Relaxed structures from a DFT study of atomic Cl adsorbed on GaN(10-10), with one F on each top Ga and one H on each top N

They can include metastable forms and reference structures, such as a clean host or a free molecule. Learned potentials proposed many of the starting structures, and made any amorphous part.

A slab (ClF12Ga48H12N48, net moment 1 μB), relaxed in r2SCAN+rVV10 with the first 60 atoms held:
121
Lattice="10.8451 0 0 -4.9375 9.0948 0 0 0 29" pbc="T T F"
F 1.775 0.061 5
F 4.566 1.577 5.001
F 7.358 3.093 5.001
F -0.695 4.609 5
F 2.098 6.124 5
F 4.889 7.641 5
H 8.356 1.256 5.646
H 0.303 2.772 5.646
H 3.095 4.287 5.646
H 5.887 5.803 5.646
H -2.166 7.319 5.646
H 0.626 8.835 5.646
Ga 1.409 0.735 6.594
N 8.537 0.923 6.599
Ga 4.201 2.25 6.594
N 0.484 2.439 6.599
Ga 6.993 3.766 6.594
N 3.276 3.954 6.599
Ga -1.06 5.282 6.594
N 6.068 5.47 6.599
Ga 1.732 6.798 6.594
N -1.985 6.986 6.599
Ga 4.524 8.314 6.594
N 0.807 8.502 6.599
Ga 6.811 0.772 7.478
N 3.098 0.953 7.52
Ga -1.242 2.288 7.478
N 5.89 2.469 7.52
Ga 1.55 3.803 7.478
N -2.163 3.984 7.52
Ga 4.343 5.319 7.478
N 0.629 5.5 7.52
Ga -3.711 6.835 7.478
N 3.421 7.016 7.52
Ga -0.918 8.351 7.478
N -4.632 8.532 7.52
Ga 0 0 9.345
N 7.122 0.199 9.311
Ga 2.792 1.516 9.345
N -0.931 1.714 9.311
Ga 5.585 3.031 9.345
N 1.862 3.23 9.311
Ga -2.469 4.547 9.345
N 4.654 4.746 9.312
Ga 0.324 6.063 9.345
N -3.399 6.262 9.311
Ga 3.116 7.579 9.345
N -0.607 7.777 9.311
Ga 5.423 0 10.237
Ga 8.214 1.516 10.238
Ga 0.162 3.032 10.237
Ga 2.954 4.548 10.237
Ga 5.746 6.063 10.238
Ga -2.307 7.579 10.237
N 1.7 0.198 10.264
N 4.492 1.714 10.264
N 7.284 3.23 10.265
N -0.769 4.745 10.264
N 2.023 6.261 10.264
N 4.816 7.777 10.264
Ga 1.394 0.758 12.095
N 8.52 0.955 12.068
Ga 4.188 2.274 12.096
N 0.465 2.471 12.068
Ga 6.981 3.791 12.096
N 3.258 3.987 12.068
Ga -1.074 5.305 12.097
N 6.051 5.503 12.069
Ga 1.719 6.822 12.096
N -2.002 7.019 12.07
Ga 4.512 8.337 12.096
N 0.79 8.535 12.069
Ga 6.82 0.76 12.985
N 3.094 0.954 13.017
Ga -1.235 2.275 12.987
N 5.89 2.472 13.018
Ga 1.556 3.791 12.984
N -2.165 3.988 13.023
Ga 4.351 5.305 12.987
N 0.627 5.505 13.022
Ga -3.703 6.822 12.989
N 3.419 7.018 13.021
Ga -0.912 8.338 12.986
N -4.634 8.534 13.021
N 7.126 0.194 14.811
Ga 2.774 1.532 14.848
N 9.915 1.711 14.808
N 1.859 3.23 14.808
N 4.658 4.742 14.81
N -3.395 6.258 14.813
N -0.602 7.774 14.815
Ga 10.834 0.014 14.854
Ga 5.579 3.046 14.852
Ga 8.367 4.56 14.858
Ga 0.315 6.075 14.854
Ga 3.111 7.593 14.853
N 1.715 0.165 15.731
Ga 8.228 1.491 15.744
N 4.498 1.684 15.704
Ga 0.172 3.009 15.735
N 7.304 3.192 15.734
Ga 2.968 4.522 15.732
N -0.751 4.713 15.734
Ga 5.76 6.038 15.738
N 2.041 6.23 15.732
Ga -2.296 7.559 15.737
N 4.835 7.739 15.728
Ga 0.492 9.089 15.712
H 1.537 0.501 16.684
H 4.359 1.989 16.675
H 7.111 3.507 16.691
H -0.931 5.044 16.687
H 1.875 6.542 16.694
H 4.653 8.08 16.678
F 8.65 0.764 17.302
F 0.539 2.338 17.328
F 3.319 3.882 17.339
F 6.132 5.371 17.332
F -1.901 6.898 17.329
F 0.871 8.477 17.354
Cl 5.816 1.554 18.685

A slab (ClF12Ga48H12N48, net moment 1 μB), relaxed in r2SCAN+rVV10 with the first 60 atoms held:
121
Lattice="10.8451 0 0 -4.9375 9.0948 0 0 0 29" pbc="T T F"
F 1.775 0.061 5
F 4.566 1.577 5.001
F 7.358 3.093 5.001
F -0.695 4.609 5
F 2.098 6.124 5
F 4.889 7.641 5
H 8.356 1.256 5.646
H 0.303 2.772 5.646
H 3.095 4.287 5.646
H 5.887 5.803 5.646
H -2.166 7.319 5.646
H 0.626 8.835 5.646
Ga 1.409 0.735 6.594
N 8.537 0.923 6.599
Ga 4.201 2.25 6.594
N 0.484 2.439 6.599
Ga 6.993 3.766 6.594
N 3.276 3.954 6.599
Ga -1.06 5.282 6.594
N 6.068 5.47 6.599
Ga 1.732 6.798 6.594
N -1.985 6.986 6.599
Ga 4.524 8.314 6.594
N 0.807 8.502 6.599
Ga 6.811 0.772 7.478
N 3.098 0.953 7.52
Ga -1.242 2.288 7.478
N 5.89 2.469 7.52
Ga 1.55 3.803 7.478
N -2.163 3.984 7.52
Ga 4.343 5.319 7.478
N 0.629 5.5 7.52
Ga -3.711 6.835 7.478
N 3.421 7.016 7.52
Ga -0.918 8.351 7.478
N -4.632 8.532 7.52
Ga 0 0 9.345
N 7.122 0.199 9.311
Ga 2.792 1.516 9.345
N -0.931 1.714 9.311
Ga 5.585 3.031 9.345
N 1.862 3.23 9.311
Ga -2.469 4.547 9.345
N 4.654 4.746 9.312
Ga 0.324 6.063 9.345
N -3.399 6.262 9.311
Ga 3.116 7.579 9.345
N -0.607 7.777 9.311
Ga 5.423 0 10.237
Ga 8.214 1.516 10.238
Ga 0.162 3.032 10.237
Ga 2.954 4.548 10.237
Ga 5.746 6.063 10.238
Ga -2.307 7.579 10.237
N 1.7 0.198 10.264
N 4.492 1.714 10.264
N 7.284 3.23 10.265
N -0.769 4.745 10.264
N 2.023 6.261 10.264
N 4.816 7.777 10.264
Ga 1.396 0.758 12.096
N 8.519 0.955 12.068
Ga 4.188 2.274 12.096
N 0.466 2.471 12.068
Ga 6.978 3.79 12.096
N 3.259 3.988 12.068
Ga -1.073 5.305 12.096
N 6.051 5.504 12.071
Ga 1.72 6.822 12.096
N -2.003 7.018 12.069
Ga 4.511 8.337 12.097
N 0.79 8.535 12.068
Ga 6.819 0.759 12.987
N 3.096 0.954 13.02
Ga -1.236 2.274 12.985
N 5.888 2.472 13.021
Ga 1.558 3.791 12.984
N 8.678 3.987 13.018
Ga 4.349 5.307 12.988
N 0.628 5.504 13.018
Ga -3.702 6.822 12.989
N 3.419 7.02 13.024
Ga -0.91 8.336 12.986
N -4.633 8.534 13.022
N 7.124 0.196 14.811
Ga 2.783 1.532 14.85
N 9.915 1.708 14.807
N 1.866 3.227 14.806
N 4.656 4.745 14.813
N -3.394 6.261 14.818
N -0.602 7.772 14.811
Ga 10.836 0.014 14.853
Ga 5.574 3.048 14.853
Ga 8.365 4.559 14.851
Ga 0.317 6.073 14.852
Ga 3.106 7.594 14.858
N 1.717 0.167 15.729
Ga 8.227 1.494 15.735
N 4.506 1.685 15.726
Ga 0.175 3.008 15.726
N 7.299 3.196 15.732
Ga 2.963 4.527 15.736
N -0.756 4.704 15.707
Ga 5.757 6.043 15.738
N 2.041 6.23 15.729
Ga -2.29 7.562 15.732
N 4.833 7.745 15.734
Ga 0.496 9.079 15.731
H 1.539 0.5 16.682
H 4.328 2.012 16.682
H 7.122 3.529 16.685
H -0.889 5.003 16.681
H 1.848 6.532 16.691
H 4.653 8.08 16.686
F 8.597 0.82 17.327
F 0.542 2.342 17.323
F 3.327 3.86 17.333
F 6.139 5.377 17.331
F 0.838 8.452 17.347
F -1.92 6.963 17.365
Cl 0.125 5.762 18.71
